Relaxed crystal structures

BaCuTeF (P4/nmm), relaxed in r2SCAN:
{"group": "P4/nmm", "origin": 2, "cell": {"a": 4.422, "c": 9.415}, "sites": [["Ba", "2c", 0.25, 0.25, 0.3433], ["Cu", "2a", 0.75, 0.25, 0], ["Te", "2c", 0.25, 0.25, 0.8401], ["F", "2b", 0.75, 0.25, 0.5]]}
